Relaxed crystal structures

Sr6N3H2Br (P-3m1), relaxed in r2SCANh:
{"group": "P-3m1", "cell": {"a": 3.849, "c": 19.935}, "sites": [["Sr", "2c", 0, 0, 0.2468], ["Sr", "2d", "1/3", "2/3", 0.0675], ["Sr", "2d", "1/3", "2/3", 0.6183], ["N", "1a", 0, 0, 0], ["N", "2d", "1/3", "2/3", 0.3144], ["H", "2d", "1/3", "2/3", 0.8428], ["Br", "1b", 0, 0, 0.5]]}

SrGaSiH (P3m1), relaxed in r2SCANh:
{"group": "P3m1", "cell": {"a": 4.162, "c": 4.983}, "sites": [["Sr", "1a", 0, 0, 0], ["Ga", "1c", "2/3", "1/3", 0.5504], ["Si", "1b", "1/3", "2/3", 0.4472], ["H", "1c", "2/3", "1/3", 0.8991]]}

SrGaSnH (P3m1), relaxed in r2SCANh:
{"group": "P3m1", "cell": {"a": 4.444, "c": 5.139}, "sites": [["Sr", "1a", 0, 0, 0], ["Ga", "1c", "2/3", "1/3", 0.5965], ["Sn", "1b", "1/3", "2/3", 0.4531], ["H", "1c", "2/3", "1/3", 0.9288]]}

Sr3SnH2 (Cmcm), relaxed in r2SCANh:
{"group": "Cmcm", "cell": {"a": 9.536, "b": 12.341, "c": 5.528}, "sites": [["Sr", "4c", 0, 0.1098, 0.25], ["Sr", "8g", 0.2982, 0.8855, 0.25], ["Sn", "4c", 0, 0.698, 0.25], ["H", "8e", 0.1531, 0, 0]]}

Sr5CaGe2H4 (Amm2), relaxed in r2SCANh:
{"group": "Amm2", "cell": {"a": 5.172, "b": 9.324, "c": 12.254}, "sites": [["Ca", "2a", 0, 0, 0.103], ["Sr", "2b", 0.5, 0, 0.8902], ["Sr", "4d", 0, 0.302, 0.8768], ["Sr", "4e", 0.5, 0.298, 0.1231], ["Ge", "2a", 0, 0, 0.7087], ["Ge", "2b", 0.5, 0, 0.2836], ["H", "8f", 0.2426, 0.154, 0.0026]]}

SrInSiH (P3m1), relaxed in r2SCANh:
{"group": "P3m1", "cell": {"a": 4.389, "c": 5.128}, "sites": [["Sr", "1a", 0, 0, 0], ["In", "1c", "2/3", "1/3", 0.5329], ["Si", "1b", "1/3", "2/3", 0.4117], ["H", "1c", "2/3", "1/3", 0.912]]}

SrAlSiH (P-3m1), relaxed in r2SCANh:
{"group": "P-3m1", "cell": {"a": 4.208, "c": 10.088}, "sites": [["Sr", "1a", 0, 0, 0], ["Sr", "1b", 0, 0, 0.5], ["Si", "2d", "1/3", "2/3", 0.2136], ["Al", "2d", "2/3", "1/3", 0.2658], ["H", "2d", "2/3", "1/3", 0.4362]]}

SrAlGeH (P-3m1), relaxed in r2SCANh:
{"group": "P-3m1", "cell": {"a": 4.231, "c": 10.112}, "sites": [["Sr", "1a", 0, 0, 0], ["Sr", "1b", 0, 0, 0.5], ["Ge", "2d", "1/3", "2/3", 0.2113], ["Al", "2d", "2/3", "1/3", 0.2669], ["H", "2d", "2/3", "1/3", 0.4367]]}

SrAlGeH (P3m1), relaxed in r2SCANh:
{"group": "P3m1", "cell": {"a": 4.232, "c": 15.124}, "sites": [["Sr", "1a", 0, 0, 0], ["Sr", "1a", 0, 0, 0.3312], ["Sr", "1a", 0, 0, 0.6646], ["Ge", "1b", "1/3", "2/3", 0.1434], ["Al", "1c", "2/3", "1/3", 0.1789], ["H", "1c", "2/3", "1/3", 0.2923], ["Ge", "1b", "1/3", "2/3", 0.4743], ["Al", "1c", "2/3", "1/3", 0.5102], ["H", "1c", "2/3", "1/3", 0.6241], ["H", "1b", "1/3", "2/3", 0.7092], ["Al", "1b", "1/3", "2/3", 0.8223], ["Ge", "1c", "2/3", "1/3", 0.8605]]}
